Relaxed crystal structures

RbCuF3 (I4/mcm), relaxed in r2SCAN+rVV10:
{"group": "I4/mcm", "cell": {"a": 5.939, "c": 7.849}, "sites": [["Rb", "4a", 0, 0, 0.25], ["Cu", "4d", 0, 0.5, 0], ["F", "4b", 0, 0.5, 0.25], ["F", "8h", 0.2237, 0.7237, 0]]}

RbCuCrF6 (C2), relaxed in r2SCAN+rVV10:
{"group": "C2", "cell": {"a": 9.811, "b": 10.196, "c": 10.139, "beta": 93.88}, "sites": [["Rb", "2a", 0, 0, 0], ["Rb", "2b", 0, 0.4823, 0.5], ["Rb", "4c", 0.2384, 0.2291, 0.7573], ["Cu", "4c", 0.1115, 0.8594, 0.6298], ["Cu", "4c", 0.1404, 0.3507, 0.1178], ["Cr", "4c", 0.1146, 0.5863, 0.8586], ["Cr", "4c", 0.1375, 0.1181, 0.3917], ["F", "2a", 0, 0.2832, 0], ["F", "2a", 0, 0.6139, 0], ["F", "2b", 0, 0.1867, 0.5], ["F", "2b", 0, 0.7674, 0.5], ["F", "4c", 0.0173, 0.4641, 0.2143], ["F", "4c", 0.0206, 0.7233, 0.7702], ["F", "4c", 0.0482, 0.9601, 0.3368], ["F", "4c", 0.0506, 0.1957, 0.2414], ["F", "4c", 0.2105, 0.9282, 0.7846], ["F", "4c", 0.2128, 0.5556, 0.7038], ["F", "4c", 0.2146, 0.448, 0.9441], ["F", "4c", 0.2186, 0.0393, 0.5444], ["F", "4c", 0.2296, 0.2782, 0.4357], ["F", "4c", 0.2439, 0.7035, 0.9423]]}

RbCu2F5 (C2/c), relaxed in r2SCAN+rVV10:
{"group": "I2/a", "cell": {"a": 7.083, "b": 10.355, "c": 6.207, "beta": 96.24}, "sites": [["Rb", "4e", 0.25, 0.6256, 0], ["Cu", "4a", 0, 0, 0], ["Cu", "4d", 0.25, 0.25, 0.25], ["F", "4e", 0.25, 0.9281, 0], ["F", "8f", 0.1034, 0.107, 0.3031], ["F", "8f", 0.0524, 0.1476, 0.8348]]}

RbAgCuF5 (C2/c), relaxed in r2SCAN+rVV10:
{"group": "I2/a", "cell": {"a": 7.405, "b": 10.545, "c": 6.2, "beta": 101.07}, "sites": [["Rb", "4e", 0.25, 0.6412, 0], ["Cu", "4a", 0, 0, 0], ["Ag", "4d", 0.25, 0.25, 0.25], ["F", "4e", 0.25, 0.9494, 0], ["F", "8f", 0.0756, 0.0712, 0.2823], ["F", "8f", 0.027, 0.166, 0.8782]]}

RbCuF3 (P4/mbm), relaxed in r2SCAN+rVV10:
{"group": "P4/mbm", "cell": {"a": 5.936, "c": 3.926}, "sites": [["Rb", "2a", 0, 0, 0], ["Cu", "2c", 0, 0.5, 0.5], ["F", "2d", 0, 0.5, 0], ["F", "4h", 0.2239, 0.7239, 0.5]]}

Rb2CuMnBr6 (Pbam), relaxed in r2SCAN+rVV10:
{"group": "Pbam", "cell": {"a": 7.35, "b": 7.366, "c": 10.456}, "sites": [["Rb", "4e", 0, 0, 0.2318], ["Cu", "2c", 0, 0.5, 0], ["Mn", "2d", 0, 0.5, 0.5], ["Br", "4f", 0, 0.5, 0.2513], ["Br", "4g", 0.2302, 0.2717, 0], ["Br", "4h", 0.2031, 0.2004, 0.5]]}

Rb2CuMnCl6 (P4/mbm), relaxed in r2SCAN+rVV10:
{"group": "P4/mbm", "cell": {"a": 7.039, "c": 9.703}, "sites": [["Rb", "4e", 0, 0, 0.2601], ["Cu", "2c", 0, 0.5, 0.5], ["Mn", "2d", 0, 0.5, 0], ["Cl", "4f", 0, 0.5, 0.2505], ["Cl", "4g", 0.2491, 0.7491, 0], ["Cl", "4h", 0.2738, 0.7738, 0.5]]}

RbCuFeF6 (P1), relaxed in r2SCAN+rVV10:
{"group": "P1", "cell": {"a": 6.957, "b": 7.209, "c": 7.226, "alpha": 92.74, "beta": 117.35, "gamma": 117.18}, "sites": [["Rb", "1a", 0, 0, 0], ["Rb", "1a", 0.4885, 0.2819, 0.7058], ["Cu", "1a", 0.1806, 0.5992, 0.3289], ["Cu", "1a", 0.6862, 0.6002, 0.3305], ["Fe", "1a", 0.1818, 0.5979, 0.83], ["Fe", "1a", 0.6846, 0.0967, 0.3319], ["F", "1a", 0.056, 0.5118, 0.0219], ["F", "1a", 0.2986, 0.6759, 0.6341], ["F", "1a", 0.4207, 0.5162, 0.9689], ["F", "1a", 0.4271, 0.9588, 0.3958], ["F", "1a", 0.43, 0.5264, 0.3954], ["F", "1a", 0.431, 0.9033, 0.0238], ["F", "1a", 0.5592, 0.2908, 0.2445], ["F", "1a", 0.8087, 0.9066, 0.4188], ["F", "1a", 0.9238, 0.2895, 0.6382], ["F", "1a", 0.9271, 0.6659, 0.6931], ["F", "1a", 0.9289, 0.6721, 0.2504], ["F", "1a", 0.933, 0.2389, 0.2608]]}

RbCu2F6 (I41/amd), relaxed in r2SCAN+rVV10:
{"group": "I4_1/amd", "origin": 2, "cell": {"a": 7.205, "c": 9.844}, "sites": [["Rb", "4a", 0, 0.75, 0.125], ["Cu", "8d", 0, 0, 0.5], ["F", "8e", 0, 0.25, 0.1728], ["F", "16g", 0.3072, 0.5572, 0.875]]}

RbCuMnF6 (C2/c), relaxed in r2SCAN+rVV10:
{"group": "I2/a", "cell": {"a": 6.827, "b": 10.39, "c": 7.505, "beta": 88.77}, "sites": [["Rb", "4e", 0.25, 0.6364, 0], ["Cu", "4a", 0, 0, 0], ["Mn", "4d", 0.25, 0.25, 0.25], ["F", "4e", 0.25, 0.9196, 0], ["F", "4e", 0.25, 0.312, 0], ["F", "8f", 0.0331, 0.155, 0.213], ["F", "8f", 0.0766, 0.1027, 0.7997]]}

RbAgCuF6 (C2/c), relaxed in r2SCAN+rVV10:
{"group": "I2/a", "cell": {"a": 7.327, "b": 9.964, "c": 7.308, "beta": 92.44}, "sites": [["Rb", "4e", 0.25, 0.5932, 0], ["Ag", "4a", 0, 0, 0], ["Cu", "4d", 0.25, 0.25, 0.25], ["F", "4e", 0.25, 0.9038, 0], ["F", "4e", 0.25, 0.2151, 0], ["F", "8f", 0.0693, 0.1148, 0.2559], ["F", "8f", 0.0705, 0.12, 0.7167]]}

RbCuZnF6 (Imma), relaxed in r2SCAN:
{"group": "Imma", "cell": {"a": 7.203, "b": 7.149, "c": 10.214}, "sites": [["Rb", "4e", 0, 0.25, 0.6298], ["Zn", "4a", 0, 0, 0], ["Cu", "4c", 0.25, 0.25, 0.25], ["F", "4e", 0, 0.25, 0.92], ["F", "4e", 0, 0.25, 0.3055], ["F", "16j", 0.2088, 0.061, 0.1257]]}
